Relaxed point defects in Zn2SiO4 (Pbca)

Each is one defect in a periodic cell, named by the atoms that it adds and removes. Nearby atoms may have rearranged, and its site needn't be the most stable one. Unless it was free, the lattice is the bulk crystal's, which may come from another functional.

One O vacancy (O63Si16Zn32), loosely relaxed in HSE06:
111
Lattice="-6.1081 0 -9.6776 -6.1081 0 9.6776 -6.1081 10.9046 0" pbc="T T T"
Si -11.373 9.554 -8.515
Zn -9.529 7.198 -7.974
O -11.177 8.213 -7.585
O -9.758 5.319 -7.493
O -11.618 10.774 -7.456
O -7.112 2.74 -6.88
Zn -8.813 1.757 -6.63
Si -6.951 4.091 -5.955
Zn -10.122 4.783 -5.665
Zn -11.283 10.233 -5.618
O -8.285 4.366 -5.074
O -13.141 9.846 -5.054
O -9.631 9.43 -5.022
O -5.674 3.997 -4.944
O -8.723 1.481 -4.657
O -12.686 6.947 -4.659
O -5.192 1.107 -4.636
O -10.104 6.547 -4.631
Zn -7.041 0.742 -4.07
Zn -8.28 6.131 -4.071
Si -10.013 1.342 -3.678
Si -3.911 1.408 -3.684
Si -11.391 6.827 -3.681
Zn -11.85 3.716 -3.054
Zn -9.531 9.198 -3.046
Zn -5.681 3.99 -2.924
O -4.089 2.772 -2.778
O -11.206 8.178 -2.759
O -10.186 2.686 -2.74
O -9.774 0.114 -2.626
O -3.671 0.187 -2.619
O -11.617 5.608 -2.616
O -6.705 0.19 -2.235
O -8.584 5.587 -2.236
O -7.068 2.791 -2.057
O -14.251 8.148 -2.082
O -8.165 8.166 -2.091
Zn -8.803 3.698 -1.782
Zn -6.467 9.127 -1.759
Zn -12.596 9.197 -1.809
Si -6.919 1.411 -1.17
Si -14.44 6.791 -1.168
Si -8.323 6.806 -1.181
Zn -5.165 5.97 -1.108
Zn -10.092 0.693 -0.797
Zn -3.988 0.678 -0.771
Zn -11.279 6.155 -0.775
O -8.237 1.123 -0.253
O -6.959 6.507 -0.349
O -15.784 6.863 -0.258
O -2.129 1.072 -0.224
O -11.747 1.477 -0.182
O -5.632 1.486 -0.177
O -13.148 6.539 -0.21
O -9.592 6.92 -0.169
O -8.685 4.001 0.195
O -2.559 3.955 0.184
O -11.291 4.392 0.241
O -5.166 4.362 0.16
O -12.679 9.431 0.174
O -6.571 9.417 0.202
O -16.177 9.832 0.23
O -10.077 9.813 0.237
Zn -7.005 4.806 0.748
Zn -13.146 4.783 0.817
Zn -8.221 10.215 0.803
Zn -14.317 10.26 0.769
Si -3.879 4.101 1.123
Si -9.984 4.114 1.167
Si -11.388 9.541 1.16
Zn -5.747 1.742 1.79
Zn -11.855 1.755 1.792
Zn -9.519 7.203 1.804
O -10.176 2.761 2.09
O -4.075 2.76 2.063
O -11.21 8.19 2.087
O -9.76 5.321 2.244
O -11.625 10.759 2.222
O -6.69 5.309 2.599
O -14.67 10.754 2.614
O -8.583 10.766 2.631
O -7.126 2.737 2.749
O -12.796 5.305 2.658
O -14.261 8.167 2.769
O -8.131 8.202 2.765
Zn -6.443 7.199 3.045
Zn -8.805 1.737 3.055
Zn -12.573 7.19 3.105
Si -6.94 4.089 3.661
Si -14.446 9.53 3.674
Si -8.33 9.549 3.693
Zn -10.114 4.715 4.059
Zn -11.284 10.213 4.057
O -5.648 3.975 4.646
O -8.243 4.364 4.587
O -13.14 9.799 4.609
O -9.636 9.392 4.657
O -8.707 1.501 5.029
O -5.212 1.07 5.074
O -10.09 6.444 5.149
O -12.677 6.851 5.106
Zn -7.072 0.666 5.633
Zn -8.2 6.106 5.614
Si -11.384 6.709 6.087
Zn -9.538 9.127 6.629
O -11.199 8.081 6.983
O -8.523 5.563 7.445
O -6.706 0.109 7.464
O -7.111 2.677 7.581
Zn -8.772 3.68 7.895
Si -6.933 1.336 8.518

One interstitial Ag atom (AgO64Si16Zn32), relaxed in r2SCAN with the lattice free:
113
Lattice="-6.1299 -0.0365 9.7765 0.0032 -0.0919 19.5552 12.2442 10.9545 -9.8266" pbc="T T T"
Si 10.032 9.637 -6.148
O 8.74 9.511 -5.15
Si 6.948 6.834 -3.793
Zn 8.859 9.151 -3.173
O 7.154 8.174 -2.847
Zn 3.43 3.727 -1.775
O 5.217 6.596 -0.297
O 5.715 9.421 0.141
O 3.577 4.026 0.189
O 8.31 9.825 0.272
Zn 5.227 4.861 0.747
Zn 10.164 10.25 0.784
Si 2.269 4.123 1.158
Si 6.985 9.545 1.165
Zn 0.495 1.73 1.867
O 2.125 2.761 2.091
O 7.153 8.183 2.079
O 2.473 5.331 2.241
O 6.74 10.762 2.229
O 5.565 5.313 2.616
O 9.801 10.785 2.622
O 4.085 8.221 2.707
Zn 5.762 7.214 3.074
Si 10.041 9.556 3.681
Zn 2.092 4.748 4.061
Zn 7.091 10.193 4.057
O 0.424 3.946 4.635
O 3.968 4.38 4.596
O 5.22 9.831 4.551
O 8.751 9.433 4.675
O 5.671 6.921 5.046
O 0.948 1.036 5.123
O 2.131 6.524 5.059
Zn 3.994 6.138 5.618
Zn -0.901 0.646 5.663
Si 6.962 6.804 6.044
Zn 0.323 3.683 6.637
Zn 8.844 9.15 6.646
O 2.029 2.718 6.942
O 0.562 5.579 7.044
O 7.156 8.162 6.96
O -3.778 -0.021 7.324
O 3.664 5.584 7.448
O -0.616 0.092 7.517
O 4.111 8.138 7.599
O -1.021 2.697 7.686
Zn 3.432 3.704 7.878
Zn 5.77 9.148 7.946
Si 3.923 6.788 8.529
Si -0.845 1.318 8.573
Zn 0.935 6.216 8.849
Zn -3.999 0.646 9.124
O 0.468 1.407 9.534
O 5.233 6.507 9.459
O 2.618 6.93 9.505
O -2.122 1.046 9.557
O 3.568 4.037 9.845
O 0.911 4.464 9.835
O 5.66 9.399 9.925
O 8.26 9.771 9.961
Zn 5.234 4.77 10.515
Zn 10.112 9.846 10.509
Si 2.213 4.16 10.744
Si 6.952 9.503 10.913
O 2.032 2.669 11.427
Zn 0.28 1.687 11.469
Zn 2.729 7.203 11.471
O 7.141 8.15 11.833
O 2.438 5.297 11.901
O 6.727 10.739 11.97
O 9.815 10.702 12.269
O 5.521 5.278 12.367
O 4.086 8.171 12.517
O -0.983 2.69 12.578
Zn 5.758 7.159 12.831
Zn -2.663 1.712 12.917
Si -0.834 4.069 13.472
Ag 2.194 2.347 13.645
Zn 2.088 4.927 13.765
Zn 7.077 10.227 13.827
O 3.956 4.346 14.34
O 5.225 9.793 14.385
O 0.458 3.971 14.488
O 5.644 6.883 14.798
O -2.574 1.42 14.885
O 2.159 6.527 14.897
O 0.91 0.947 15.113
Zn 4.023 6.041 15.449
Zn -0.977 0.567 15.557
Si -3.892 1.303 15.844
Zn 0.378 3.627 16.492
O -3.643 0.097 16.932
O 0.611 5.535 16.879
O 1.991 2.567 16.968
O 3.652 5.526 17.285
O -0.701 0.047 17.412
O 4.082 8.124 17.435
O -1.018 2.63 17.521
Zn 5.81 9.089 17.706
Si 3.898 6.755 18.343
Si -0.837 1.288 18.464
Zn 0.97 6.064 18.716
Zn -3.999 0.569 18.771
O 2.611 6.869 19.344
O 0.462 1.385 19.439
O -2.14 1.015 19.463
O 0.967 4.312 19.774
Zn 2.683 7.101 21.337
Zn -2.409 1.588 21.414
O -0.983 2.666 22.216
Si -0.863 4.004 23.192
O -2.597 1.289 24.935
Si -3.904 1.147 25.864

One interstitial He atom (HeO64Si16Zn32), relaxed in r2SCAN with the lattice free:
113
Lattice="6.0875 0.0018 9.7033 0.0309 -0.0232 -19.426 -12.208 10.914 -9.6804" pbc="T T T"
O -11.594 10.756 -26.887
Zn -11.237 10.209 -25.059
O -9.589 9.401 -24.468
Zn -9.471 9.114 -22.509
O -5.497 5.566 -22.03
O -8.108 8.144 -21.497
Zn -6.43 9.147 -21.205
Zn -5.157 6.111 -20.197
O -7.004 6.514 -19.636
O -2.595 3.913 -19.181
O -6.55 9.411 -19.234
O -10.055 9.792 -19.167
Zn -8.195 10.201 -18.604
Si -3.886 4.12 -18.197
Si -5.258 9.54 -18.248
Zn -3.379 7.226 -17.645
O -5.07 8.192 -17.318
O -3.608 5.366 -17.177
O -11.622 10.764 -17.174
O -8.515 10.787 -16.756
O -1.012 2.727 -16.653
O -8.112 8.206 -16.645
Zn -6.437 7.194 -16.329
Si -0.82 4.079 -15.724
Si -8.295 9.552 -15.705
Zn -3.993 4.746 -15.366
Zn -11.247 10.219 -15.343
O -2.133 4.355 -14.803
O -6.99 9.812 -14.764
O 0.477 3.952 -14.741
O -9.599 9.429 -14.731
O 0.946 1.059 -14.365
O -6.573 6.917 -14.362
O -3.966 6.505 -14.317
Zn -2.114 6.102 -13.771
Si 2.251 1.332 -13.432
Si -5.27 6.792 -13.387
Zn 0.376 3.683 -12.774
Zn -9.497 9.152 -12.76
O 2.049 2.664 -12.478
O -5.075 8.153 -12.472
O 2.498 0.086 -12.398
O -5.519 5.584 -12.31
O -2.461 5.574 -11.933
O -0.997 2.703 -11.777
O -8.121 8.141 -11.792
Zn -2.685 3.691 -11.482
Zn -6.446 9.148 -11.486
Si -0.797 1.347 -10.861
Si -2.219 6.794 -10.868
Zn 2.107 0.591 -10.592
Zn -5.173 6.126 -10.48
O 3.989 0.991 -10.033
O 0.507 1.459 -9.884
O -7.026 6.514 -9.916
O -3.518 6.918 -9.887
O -2.594 3.964 -9.514
O -6.574 9.411 -9.515
O 0.902 4.374 -9.441
O -10.063 9.832 -9.45
Zn -0.954 4.771 -8.897
Zn -8.208 10.223 -8.896
He 2.414 1.023 -8.509
Si -3.895 4.095 -8.536
Si -5.279 9.539 -8.531
Zn 0.334 1.76 -7.904
Zn -3.399 7.201 -7.918
O -5.081 8.193 -7.597
O 1.969 2.856 -7.454
O -3.642 5.316 -7.474
O -0.593 5.315 -7.068
O -8.569 10.786 -7.071
O -1.04 2.749 -6.935
O -8.113 8.222 -6.945
Zn 3.394 1.766 -6.574
Zn -6.456 7.196 -6.621
Si -0.847 4.098 -6.001
Si -8.316 9.565 -6.011
Zn -4.004 4.781 -5.642
O -2.159 4.377 -5.079
O -7.014 9.841 -5.074
O 0.444 3.975 -5.015
O -6.585 6.929 -4.652
O 0.951 1.066 -4.643
O 3.551 1.47 -4.635
O -3.977 6.527 -4.604
Zn 5.198 0.652 -4.063
Zn -2.127 6.115 -4.037
Si 2.235 1.339 -3.679
Si -5.284 6.806 -3.673
Zn 0.349 3.703 -3.053
O 2.028 2.691 -2.756
O -5.091 8.163 -2.756
O 2.481 0.118 -2.617
O 5.552 0.132 -2.227
O -2.484 5.565 -2.204
O -1.024 2.706 -2.085
Zn -2.711 3.68 -1.736
Si -0.811 1.334 -1.193
Si -2.237 6.798 -1.154
Zn 2.124 0.676 -0.788
O 3.981 1.066 -0.233
O 0.471 1.469 -0.19
O -3.54 6.942 -0.183
O 0.883 4.373 0.241
Zn -0.97 4.764 0.81
Zn 0.318 1.745 1.78
O 1.996 2.746 2.092
O -0.594 5.317 2.636
Zn 3.37 1.748 3.055
O 3.522 1.489 5.022
Zn 5.175 0.689 5.609
O 5.562 0.139 7.431

One interstitial Cu atom (CuO64Si16Zn32), relaxed in r2SCAN with the lattice free:
113
Lattice="-6.1027 0.0084 9.7461 0.0446 -0.0177 19.5201 12.1969 10.8942 -9.7421" pbc="T T T"
Si 10.003 9.506 -6.026
O 8.7 9.439 -5.038
Si 6.925 6.817 -3.709
Zn 8.815 9.14 -3.06
O 7.12 8.159 -2.767
Zn 3.425 3.723 -1.782
O 5.183 6.556 -0.248
O 3.519 3.982 0.19
O 5.648 9.423 0.201
O 8.257 9.814 0.263
Zn 5.162 4.813 0.78
Zn 10.115 10.186 0.808
Si 2.212 4.094 1.164
Si 6.944 9.54 1.187
Zn 0.351 1.742 1.795
O 2.037 2.732 2.082
O 7.139 8.187 2.115
O 2.447 5.315 2.231
O 6.708 10.763 2.252
O 5.498 5.319 2.632
O 9.766 10.753 2.644
O 4.064 8.146 2.818
Zn 5.77 7.196 3.111
Si 10.023 9.533 3.709
Zn 2.075 4.814 4.067
Zn 7.083 10.187 4.071
O 3.913 4.398 4.631
O 5.224 9.781 4.63
O 0.456 3.976 4.678
O 8.736 9.411 4.704
O 0.971 1.045 5.095
O 2.133 6.553 5.111
O 5.661 6.893 5.081
Zn -0.86 0.622 5.663
Zn 3.98 6.145 5.682
Si 6.958 6.792 6.068
Zn 0.358 3.705 6.654
Zn 8.836 9.148 6.68
O 2.046 2.711 6.949
O 7.151 8.155 6.975
O 0.571 5.598 7.093
O -3.66 0.116 7.178
O -0.588 0.101 7.502
O 3.65 5.576 7.51
O -1.021 2.701 7.64
O 4.092 8.141 7.657
Zn 3.416 3.69 7.956
Zn 5.775 9.129 7.972
Si -0.826 1.338 8.542
Si 3.901 6.787 8.585
Zn 0.936 6.171 8.918
Zn -3.973 0.686 9.014
O -2.098 1.062 9.526
O 0.495 1.461 9.492
O 5.206 6.499 9.518
O 2.599 6.927 9.561
O 3.521 3.983 9.925
O 0.903 4.422 9.941
O 5.661 9.393 9.941
O 8.269 9.812 10.004
Zn 5.184 4.745 10.558
Zn 10.13 10.186 10.56
Si 2.201 4.118 10.873
Si 6.958 9.519 10.924
Zn 0.237 1.686 11.394
Zn 2.719 7.196 11.531
O 1.989 2.696 11.703
O 7.16 8.179 11.868
O 2.447 5.303 11.979
O 6.683 10.743 11.984
O 5.538 5.292 12.396
O 9.815 10.693 12.408
O -1.025 2.745 12.548
O 4.101 8.185 12.531
Zn -2.72 1.736 12.849
Zn 5.775 7.175 12.844
Si -0.895 4.133 13.449
Cu 1.361 2.4 13.547
Zn 2.166 4.829 13.842
Zn 7.097 10.165 13.807
O 4.009 4.387 14.42
O 5.238 9.831 14.378
O 0.403 4 14.472
O -2.534 1.477 14.82
O 5.675 6.936 14.824
O 0.994 1.06 14.938
O 2.169 6.523 14.886
Zn -0.929 0.617 15.462
Zn 4.038 6.128 15.458
Si -3.844 1.357 15.791
Zn 0.391 3.703 16.497
O 2.085 2.697 16.765
O -3.596 0.143 16.866
O 0.627 5.587 16.891
O -0.542 0.124 17.286
O 3.67 5.592 17.286
O -0.992 2.7 17.445
O 4.103 8.17 17.429
Zn 5.802 9.142 17.75
Si -0.788 1.342 18.36
Si 3.913 6.813 18.35
Zn -3.935 0.666 18.709
Zn 0.968 6.119 18.733
O -2.092 1.05 19.29
O 0.511 1.46 19.342
O 2.616 6.927 19.335
O 0.947 4.36 19.755
Zn 2.739 7.18 21.309
O -0.984 2.73 22.298
Zn -2.575 1.662 22.63
Si -0.801 4.091 23.223
O -2.47 1.413 24.672
Si -3.772 1.326 25.645

One interstitial H atom (HO64Si16Zn32), relaxed in r2SCAN with the lattice free:
113
Lattice="-6.1165 0.0007 9.7101 0.0102 -0.0266 19.4265 12.2129 10.9022 -9.7217" pbc="T T T"
Si 9.986 9.54 -6.04
O 8.668 9.422 -5.082
Si 6.948 6.792 -3.679
Zn 8.777 9.19 -3.119
O 7.135 8.153 -2.766
Zn 3.392 3.698 -1.807
O 5.177 6.513 -0.223
O 3.492 3.95 0.173
O 5.629 9.411 0.172
O 8.235 9.81 0.214
Zn 5.15 4.74 0.782
Zn 10.096 10.194 0.773
Si 6.932 9.517 1.149
Si 2.214 4.06 1.177
Zn 0.35 1.686 1.804
O 2.019 2.704 2.087
O 7.122 8.156 2.061
O 2.45 5.282 2.237
O 6.689 10.721 2.234
O 5.496 5.285 2.614
O 9.752 10.728 2.607
O 4.067 8.179 2.761
Zn 5.744 7.169 3.051
Si 9.998 9.515 3.679
Zn 2.103 4.737 4.075
Zn 7.034 10.174 4.071
O 3.961 4.346 4.624
O 5.164 9.823 4.62
O 0.445 3.944 4.678
O 8.697 9.386 4.657
O 5.644 6.914 5.027
O 0.92 1.048 5.074
O 2.137 6.502 5.1
Zn -0.945 0.7 5.617
Zn 3.997 6.107 5.62
Si 6.942 6.786 6.007
Zn 8.833 9.135 6.633
Zn 0.344 3.693 6.655
O 2.028 2.691 6.932
O 7.136 8.146 6.919
O -3.654 0.162 7.071
O 0.602 5.575 7.102
O -0.6 0.144 7.457
O 3.729 5.582 7.496
O -1.038 2.707 7.641
O 4.034 8.204 7.597
Zn 5.758 9.183 7.812
Zn 3.406 3.682 7.911
Si -0.842 1.344 8.545
Si 3.816 6.852 8.488
Zn -4.005 0.666 8.916
Zn 0.907 6.124 8.941
O -2.138 1.03 9.481
O 0.459 1.435 9.523
O 5.213 6.701 9.456
O 2.58 6.923 9.525
O 3.509 3.99 9.882
O 0.896 4.358 9.935
H 5.389 7.594 9.872
O 5.622 9.267 9.882
O 8.231 9.803 9.915
Zn 10.097 10.177 10.477
Si 2.199 4.073 10.868
Si 6.945 9.498 10.856
Zn 0.333 1.714 11.492
Zn 2.682 7.155 11.535
O 2.028 2.699 11.762
O 7.128 8.136 11.769
O 2.443 5.276 11.949
O 6.655 10.717 11.902
O 5.517 5.292 12.349
O 9.757 10.728 12.312
O -1.042 2.71 12.469
O 4.088 8.158 12.466
Zn -2.719 1.707 12.783
Zn 5.772 7.168 12.826
Si -0.854 4.066 13.391
Zn 7.03 10.2 13.746
Zn 2.111 4.726 13.786
O 3.965 4.341 14.349
O 5.185 9.797 14.324
O 0.448 3.944 14.367
O 0.918 1.048 14.779
O -2.589 1.448 14.752
O 2.135 6.488 14.799
O 5.651 6.886 14.777
Zn -0.935 0.656 15.355
Zn 3.986 6.105 15.369
Si -3.895 1.332 15.724
Zn 0.326 3.67 16.326
O 2.027 2.703 16.619
O -3.658 0.115 16.796
O 0.556 5.569 16.79
O -0.588 0.11 17.189
O 3.63 5.565 17.202
O 4.077 8.137 17.346
O -1.025 2.688 17.353
Zn 5.765 9.131 17.627
Si -0.829 1.323 18.262
Si 3.888 6.783 18.268
Zn -3.989 0.674 18.629
Zn 1.023 5.983 18.595
O -2.136 1.046 19.197
O 0.472 1.44 19.244
O 2.583 6.898 19.246
O 0.897 4.329 19.677
Zn -0.919 4.428 20.342
Zn 2.707 7.139 21.223
O -1.036 2.756 22.132
Zn -2.713 1.713 22.465
Si -0.843 4.075 23.134
O -2.59 1.458 24.438
Si -3.892 1.344 25.419

One interstitial Li atom (LiO64Si16Zn32), relaxed in r2SCAN with the lattice free:
113
Lattice="6.107 -0.0341 9.7435 0.0126 0.0428 -19.4947 12.1974 10.8688 9.7157" pbc="T T T"
O 3.56 1.508 -14.45
Si 2.257 1.385 -13.475
O 2.508 0.167 -12.402
O 6.693 5.621 -12.419
O 5.096 2.734 -11.833
Si 5.316 1.363 -10.944
Zn 2.103 0.637 -10.579
Zn 7.087 6.155 -10.6
O 3.997 1.092 -9.989
O 8.716 6.958 -9.957
O 6.583 1.488 -9.924
O 7.035 4.412 -9.542
Li 3.902 2.393 -8.714
Si 8.335 4.122 -8.6
Zn 8.81 7.212 -7.98
Zn 6.528 1.728 -7.916
O 8.16 2.766 -7.664
O 8.564 5.337 -7.526
O 12.805 10.753 -7.53
O 4.996 2.742 -7.074
O 10.193 8.236 -7.022
Zn 11.862 7.208 -6.692
Zn 3.296 1.745 -6.426
Si 5.238 4.093 -6.106
Zn 8.204 4.748 -5.702
Zn 13.171 10.198 -5.702
O 6.539 3.926 -5.135
O 10.07 4.37 -5.149
O 11.313 9.826 -5.138
O 7.06 1.054 -4.663
O 8.238 6.509 -4.677
O 11.75 6.932 -4.722
O 3.565 1.48 -4.551
Zn 10.097 6.124 -4.124
Zn 5.232 0.648 -4.049
Si 13.048 6.809 -3.738
Si 2.221 1.348 -3.628
Zn 6.44 3.679 -3.143
Zn 14.94 9.141 -3.134
O 8.146 2.714 -2.83
O 13.245 8.163 -2.814
O 6.691 5.565 -2.682
O 2.433 0.117 -2.579
O 9.755 5.595 -2.278
O 5.552 0.131 -2.214
O 5.095 2.712 -2.08
O 10.183 8.173 -2.126
Zn 9.518 3.716 -1.864
Zn 11.875 9.145 -1.808
Si 5.296 1.36 -1.159
Si 10 6.817 -1.214
Zn 7.043 6.147 -0.859
Zn 2.137 0.69 -0.745
O 11.326 6.554 -0.302
O 3.998 1.072 -0.215
O 6.61 1.476 -0.194
O 8.709 6.906 -0.217
O 9.636 3.98 0.182
O 7.008 4.398 0.198
O 11.758 9.417 0.163
O 14.364 9.81 0.221
Zn 11.311 4.871 0.742
Zn 16.209 10.151 0.805
Si 8.293 4.151 1.14
Si 13.049 9.532 1.151
Zn 6.478 1.735 1.769
Zn 8.81 7.218 1.752
O 8.238 2.706 1.979
O 13.239 8.178 2.073
O 8.533 5.336 2.224
O 12.812 10.757 2.213
O 11.601 5.299 2.601
O 15.851 10.782 2.633
O 10.194 8.185 2.741
O 5.109 2.73 2.757
Zn 3.426 1.74 3.07
Zn 11.869 7.184 3.073
Si 5.267 4.088 3.681
Si 16.107 9.535 3.679
Zn 13.163 10.196 4.045
Zn 8.197 4.789 4.064
O 10.048 4.333 4.585
O 11.309 9.809 4.601
O 6.564 3.96 4.667
O 14.812 9.398 4.664
O 11.739 6.89 5.031
O 7.069 1.05 5.112
O 8.244 6.521 5.092
Zn 5.197 0.664 5.645
Zn 10.096 6.083 5.65
Si 13.044 6.758 6.005
Zn 6.456 3.688 6.643
Zn 14.911 9.123 6.636
O 13.239 8.104 6.942
O 8.116 2.677 7.014
O 5.52 0.105 7.489
O 9.738 5.563 7.487
O 10.183 8.14 7.62
Zn 11.872 9.125 7.918
Zn 9.519 3.677 7.957
Si 9.995 6.788 8.547
O 11.308 6.509 9.47
O 9.626 3.954 9.924
O 11.742 9.407 9.895
O 14.355 9.786 9.967
Zn 11.265 4.77 10.518
Zn 16.216 10.181 10.517
Si 13.04 9.504 10.883
O 13.221 8.144 11.798
O 15.855 10.721 12.35
O 11.617 5.278 12.36
Si 16.107 9.501 13.414
O 14.81 9.367 14.395

One interstitial Al atom (AlO64Si16Zn32), relaxed in r2SCAN with the lattice free:
113
Lattice="6.0656 -0.1283 9.6971 0.0699 0.299 -19.4368 -12.1269 11.1977 -9.8453" pbc="T T T"
O -11.493 11.271 -27.047
Zn -11.167 10.711 -25.217
O -9.494 9.892 -24.661
O -6.708 7.047 -23.875
Zn -9.4 9.613 -22.639
O -5.328 5.91 -21.968
O -8.063 8.517 -21.616
Zn -6.421 9.637 -21.37
Zn -5.091 6.522 -20.148
O -6.961 6.873 -19.694
O -9.923 10.543 -19.583
O -6.508 9.86 -19.41
O -2.495 4.389 -19.297
Zn -8.11 10.767 -18.851
Si -5.202 9.938 -18.431
Si -3.777 4.468 -18.294
Zn -3.381 7.573 -17.726
O -5.069 8.554 -17.537
O -3.525 5.697 -17.22
O -8.518 11.039 -16.971
O -8.058 8.446 -16.691
Zn -6.362 7.539 -16.454
O -0.971 2.597 -16.355
Si -8.261 9.847 -15.866
Zn -11.194 10.516 -15.655
Si -0.773 4.013 -15.586
Zn -3.96 4.895 -15.512
O -6.945 10.167 -14.951
O -9.564 9.756 -14.881
O -2.093 4.566 -14.703
O 0.523 4.087 -14.603
O -6.417 7.164 -14.48
O 0.974 1.257 -14.329
O -3.745 6.704 -14.287
Al -2.156 6.104 -13.757
Si -5.154 7.048 -13.464
Si 2.297 1.546 -13.432
Zn -9.522 9.433 -12.929
Zn 0.45 3.876 -12.621
O -4.982 8.437 -12.599
O 2.591 0.307 -12.412
O 2.11 2.838 -12.387
O -5.396 5.816 -12.415
O -2.339 5.787 -12.031
O -8.104 8.462 -11.894
O -1.025 2.866 -11.804
Zn -6.396 9.471 -11.664
Zn -2.711 3.831 -11.478
Si -2.167 7.068 -10.95
Si -0.818 1.502 -10.887
Zn 2.217 1.127 -10.651
Zn -5.094 6.295 -10.584
O -6.951 6.848 -10.029
O -3.48 7.149 -9.997
O 4.049 1.373 -9.949
O 0.493 1.707 -9.943
O -2.601 4.167 -9.55
O -6.436 9.723 -9.611
O -10.029 10.079 -9.616
O 0.951 4.602 -9.487
Zn -0.941 4.978 -8.963
Zn -8.188 10.529 -8.997
Si -5.028 10.159 -8.814
Si -3.906 4.291 -8.563
Zn -6.537 7.953 -8.29
Zn 0.354 2.083 -7.999
Zn -3.448 7.405 -7.962
O -4.677 8.902 -7.86
O 0.702 0.245 -7.561
O 2.114 3.011 -7.613
O -3.652 5.509 -7.497
O -8.249 8.757 -7.442
O -0.541 5.512 -7.14
O -1.056 2.978 -7.023
Zn 3.284 1.699 -6.65
Zn -6.233 6.758 -6.393
Si -8.316 9.887 -6.242
Si -0.834 4.303 -6.078
Zn -4.036 4.793 -5.681
O -6.97 10.03 -5.335
O 0.465 4.108 -5.101
O -2.145 4.565 -5.148
O 0.899 1.095 -4.66
O 3.483 1.494 -4.664
O -4.123 6.587 -4.697
Zn -2.128 6.341 -4.206
Zn 5.166 0.731 -4.103
Si 2.18 1.356 -3.697
Si -5.326 6.819 -3.62
Zn 0.354 3.778 -3.143
O -5.134 8.26 -2.865
O 2.004 2.741 -2.799
O 2.409 0.135 -2.627
O 5.517 0.157 -2.255
O -2.369 5.726 -2.347
O -0.967 2.784 -2.094
Zn -2.619 3.84 -1.855
Si -2.216 6.964 -1.294
Si -0.79 1.428 -1.168
Zn 2.1 0.63 -0.784
O -3.483 7.031 -0.278
O 3.961 1.054 -0.246
O 0.501 1.512 -0.169
O 0.882 4.472 0.164
Zn -0.93 4.867 0.806
Zn 0.342 1.664 1.818
O 1.944 2.827 2.087
O 3.592 0.012 2.66
O -0.576 4.786 2.688
Zn 3.361 1.859 3.092
O 3.521 1.488 5.046
Zn 5.142 0.561 5.61
O 5.471 0.048 7.477

One interstitial P atom (O64PSi16Zn32), relaxed in r2SCAN with the lattice free:
113
Lattice="-6.1319 0.012 9.7866 0.023 0.0936 19.5875 -12.2131 10.8846 9.8318" pbc="T T T"
Zn -2.693 1.76 3.114
O -2.588 1.528 5.088
Zn -0.912 0.732 5.673
Si -3.884 1.386 6.081
Zn -5.758 3.786 6.727
O -4.089 2.752 6.993
O -3.609 0.199 7.171
O -0.568 0.2 7.507
Si -8.337 6.803 8.64
Zn -4.066 0.756 8.988
O -2.152 1.11 9.508
O -9.722 6.864 9.493
O -5.645 1.641 9.737
O -5.159 4.388 10.093
Zn -7.039 4.453 10.567
Si -11.431 9.566 10.964
Zn -9.835 7.024 11.428
Zn -5.718 1.79 11.709
O -11.313 8.183 11.857
O -4.021 2.759 11.974
O -9.839 5.212 12.035
O -6.755 5.36 12.325
O -7.156 2.824 12.588
Zn -2.624 1.717 12.915
Si -6.958 4.219 13.469
Zn -10.141 4.794 13.908
O -8.239 4.514 14.432
O -5.665 4.124 14.462
O -13.068 9.859 14.473
O -5.159 1.145 14.877
O -2.521 1.5 14.891
O -12.694 6.965 14.902
O -10.093 6.516 14.959
Zn -8.266 6.118 15.588
Si -3.863 1.427 15.831
Si -11.387 6.88 15.884
Zn -5.799 3.755 16.422
O -4.068 2.813 16.715
O -11.136 8.261 16.742
O -3.648 0.217 16.91
O -11.658 5.689 16.986
O -8.596 5.621 17.417
O -0.352 0.412 17.489
O -7.142 2.78 17.472
O -14.211 8.203 17.582
Zn -8.843 3.721 17.843
Zn -12.499 9.208 17.777
Si -6.96 1.411 18.383
Si -8.347 6.83 18.511
Zn -3.97 0.8 18.742
Zn -11.274 6.106 18.825
O -2.125 1.229 19.355
O -5.665 1.519 19.376
O -13.197 6.524 19.46
O -9.655 6.922 19.482
O -8.696 3.984 19.819
O -5.208 4.395 19.813
O -12.645 9.496 19.768
O -16.242 9.871 19.837
Zn -14.363 10.238 20.321
Zn -7.049 4.783 20.445
Si -11.331 9.642 20.737
Si -9.976 4.118 20.818
Zn -5.772 1.796 21.357
Zn -12.85 7.172 21.407
Zn -9.499 7.247 21.45
O -4.056 2.73 21.633
O -11.221 8.211 21.551
O -9.74 5.353 21.869
O -14.507 8.119 21.88
O -17.75 10.775 21.855
O -14.554 10.705 22.246
O -6.68 5.368 22.269
O -7.109 2.792 22.42
Si -14.637 9.275 23.028
Si -6.929 4.154 23.342
Zn -10.094 4.85 23.705
Zn -17.397 10.273 23.692
O -15.836 9.27 24.111
O -5.63 4.055 24.332
O -8.237 4.465 24.272
P -12.862 8.974 24.336
O -5.169 1.126 24.735
O -10.092 6.617 24.753
O -12.741 7.353 24.807
Zn -8.19 6.224 25.276
Zn -6.989 0.906 25.46
O -13.496 9.73 25.564
Si -11.326 6.959 25.73
Zn -15.511 9.231 26.219
O -11.751 5.697 26.661
O -11.124 8.272 26.676
O -8.482 5.702 27.125
O -7.102 2.937 27.373
O -14.286 8.204 27.437
Zn -8.857 3.822 27.533
Zn -12.644 9.326 27.576
Si -6.897 1.591 28.318
Zn -11.367 6.133 28.536
O -13.165 6.537 29.214
O -8.742 4.056 29.526
O -12.705 9.569 29.577
O -16.153 9.95 29.618
Zn -14.329 10.366 30.226
Si -10.034 4.109 30.527
O -17.677 10.809 31.664
O -14.646 10.849 32.085
O -14.264 8.272 32.233
Zn -12.596 7.266 32.505
Si -14.358 9.639 33.155
Zn -17.214 10.296 33.495
O -15.587 9.536 34.205
Zn -15.565 9.298 36.178
